Relaxed structures: Pm-3m LaPd3(110) on F-43m AlSb(110)

1 cell of LaPd3(110) on 1 of AlSb(110), with [001] along [1-10]; the film is strained by +4.2% and +4.2% in the plane and −2.8% along its normal. The learned potential PET-MAD placed the film on the substrate, for up to three pairs of terminations. DFT then relaxed up to 6 Å on each side of the interface, with the rest of the substrate held and the rest of the film rigid, and the same atoms of each slab alone.

The interface (11 Al, 4 La, 12 Pd and 11 Sb atoms), relaxed in r2SCAN+rVV10:
38
Lattice="4.3594 0 0 0 6.1652 0 0 0 48" pbc="T T F"
Sb 2.175 1.735 7.232
Al 4.353 0.486 8.042
Al 2.182 3.056 9.559
Sb 0.002 4.606 9.698
Sb 2.181 1.57 11.812
Al 4.359 0.02 11.857
Al 2.18 3.083 14.015
Sb 0 4.624 14.015
Al 0 0 16.194
Sb 2.18 1.541 16.194
Al 2.18 3.083 18.374
Sb 0 4.624 18.374
Al 0 0 20.554
Sb 2.18 1.541 20.554
Al 2.18 3.083 22.733
Sb 0 4.624 22.733
Sb 2.163 1.516 24.874
Al 4.345 6.153 24.939
Al 2.078 3.095 26.995
Sb 4.286 4.643 27.152
Sb 2.752 1.748 29.167
Al 4.318 5.512 29.734
Pd 2.091 0.004 30.936
Pd 2.226 3.601 30.892
La 0.058 1.948 32.092
Pd 4.343 4.97 32.224
Pd 2.222 0.432 33.681
Pd 2.221 3.449 33.679
Pd 0.028 1.939 35.036
La 0.039 5.026 35.09
Pd 2.21 0.397 36.503
Pd 2.208 3.484 36.505
La 0.025 1.944 37.895
Pd 0.033 5.027 37.998
Pd 2.21 0.33 39.457
Pd 2.213 3.56 39.455
Pd 0.029 1.941 40.6
La 0.037 5.038 40.779

The strained slab of Pm-3m LaPd3(110) alone (4 La and 12 Pd atoms), relaxed in r2SCAN+rVV10:
16
Lattice="4.3594 0 0 0 6.1652 0 0 0 23.04" pbc="T T F"
Pd 2.189 0.268 6.652
Pd 2.189 3.662 6.654
La 0.006 1.963 7.634
Pd 0.009 5.046 7.806
Pd 2.183 0.501 9.312
Pd 2.183 3.418 9.313
Pd 0.003 1.959 10.645
La 0.002 5.042 10.622
Pd 2.182 0.412 12.095
Pd 2.18 3.5 12.097
La 4.356 1.959 13.488
Pd 0.005 5.043 13.59
Pd 2.182 0.345 15.049
Pd 2.185 3.576 15.047
Pd 0.001 1.957 16.193
La 0.009 5.054 16.371

The interface (11 Al, 4 La, 12 Pd and 11 Sb atoms), relaxed in r2SCAN+rVV10:
38
Lattice="4.3594 0 0 0 6.1652 0 0 0 48" pbc="T T F"
Sb 2.175 1.735 7.347
Al 4.353 0.486 8.157
Al 2.182 3.056 9.675
Sb 0.002 4.606 9.813
Sb 2.181 1.57 11.928
Al 4.359 0.02 11.973
Al 2.18 3.083 14.13
Sb 0 4.624 14.13
Al 0 0 16.31
Sb 2.18 1.541 16.31
Al 2.18 3.083 18.489
Sb 0 4.624 18.489
Al 0 0 20.669
Sb 2.18 1.541 20.669
Al 2.18 3.083 22.849
Sb 0 4.624 22.849
Sb 2.178 1.476 24.927
Al 4.357 6.098 25.121
Al 2.176 3.176 26.955
Sb 4.355 4.678 27.434
Sb 2.173 1.183 28.675
Al 4.352 1.556 30.359
La 2.173 4.639 30.568
Pd 2.173 1.625 31.353
Pd 4.352 3.293 32.321
Pd 4.352 6.082 32.344
Pd 2.172 4.706 33.662
La 2.171 1.627 34.046
Pd 4.351 3.261 35.23
Pd 4.351 6.152 35.238
Pd 2.173 1.625 36.726
La 2.171 4.707 36.798
Pd 4.353 3.067 38.05
Pd 4.354 0.182 38.051
Pd 2.18 4.715 39.619
La 2.177 1.633 39.756
Pd 4.359 3.312 40.716
Pd 0.001 6.113 40.718

The strained slab of Pm-3m LaPd3(110) alone (4 La and 12 Pd atoms), relaxed in r2SCAN+rVV10:
16
Lattice="4.3594 0 0 0 6.1652 0 0 0 23.04" pbc="T T F"
La 2.17 4.687 6.717
Pd 2.167 1.599 6.846
Pd 4.347 0.02 7.976
Pd 4.347 3.179 7.975
Pd 2.167 4.681 9.466
La 2.168 1.6 9.576
Pd 4.348 0.011 10.882
Pd 4.347 3.186 10.881
Pd 2.169 1.597 12.362
La 2.167 4.679 12.434
Pd 4.35 0.154 13.687
Pd 4.348 3.039 13.686
Pd 2.176 4.687 15.254
La 2.173 1.605 15.392
Pd 4.354 3.284 16.352
Pd 4.356 6.085 16.354

The interface (11 Al, 4 La, 12 Pd and 11 Sb atoms), relaxed in r2SCAN+rVV10:
38
Lattice="4.3594 0 0 0 6.1652 0 0 0 48" pbc="T T F"
Sb 2.175 1.735 7.005
Al 4.353 0.486 7.815
Al 2.182 3.056 9.333
Sb 0.002 4.606 9.472
Al 4.359 0.02 11.631
Sb 2.181 1.57 11.586
Al 2.18 3.083 13.788
Sb 0 4.624 13.788
Al 0 0 15.968
Sb 2.18 1.541 15.968
Al 2.18 3.083 18.148
Sb 0 4.624 18.148
Al 0 0 20.327
Sb 2.18 1.541 20.327
Al 2.18 3.083 22.507
Sb 0 4.624 22.507
Sb 2.178 1.523 24.659
Al 4.356 6.157 24.699
Al 2.174 3.086 26.8
Sb 4.355 4.637 26.905
Sb 2.173 1.696 29.081
Al 4.353 6.086 29.201
Pd 2.174 5.449 30.392
La 4.351 2.945 31.344
Pd 4.354 6.033 31.772
Pd 2.171 1.349 32.949
Pd 2.169 4.326 32.932
Pd 4.349 2.828 34.289
La 4.344 5.913 34.469
Pd 2.166 1.312 35.81
Pd 2.164 4.392 35.811
La 4.345 2.859 37.225
Pd 4.35 5.894 37.287
Pd 2.168 1.155 38.54
Pd 2.168 4.481 38.763
Pd 4.347 3.15 39.955
La 4.348 6.14 40.216
Pd 2.166 2.102 41.012

The strained slab of Pm-3m LaPd3(110) alone (4 La and 12 Pd atoms), relaxed in r2SCAN+rVV10:
16
Lattice="4.3594 0 0 0 6.1652 0 0 0 24" pbc="T T F"
Pd 2.157 5.112 6.834
La 4.338 3.01 7.581
Pd 4.337 0.043 7.839
Pd 2.157 1.359 9.053
Pd 2.157 4.181 9.273
Pd 4.337 2.767 10.498
La 4.335 5.896 10.577
Pd 2.156 1.277 11.999
Pd 2.155 4.356 12
La 4.335 2.824 13.413
Pd 4.34 5.859 13.475
Pd 2.158 1.12 14.729
Pd 2.158 4.446 14.951
Pd 4.337 3.115 16.144
La 4.338 6.105 16.404
Pd 2.156 2.067 17.201
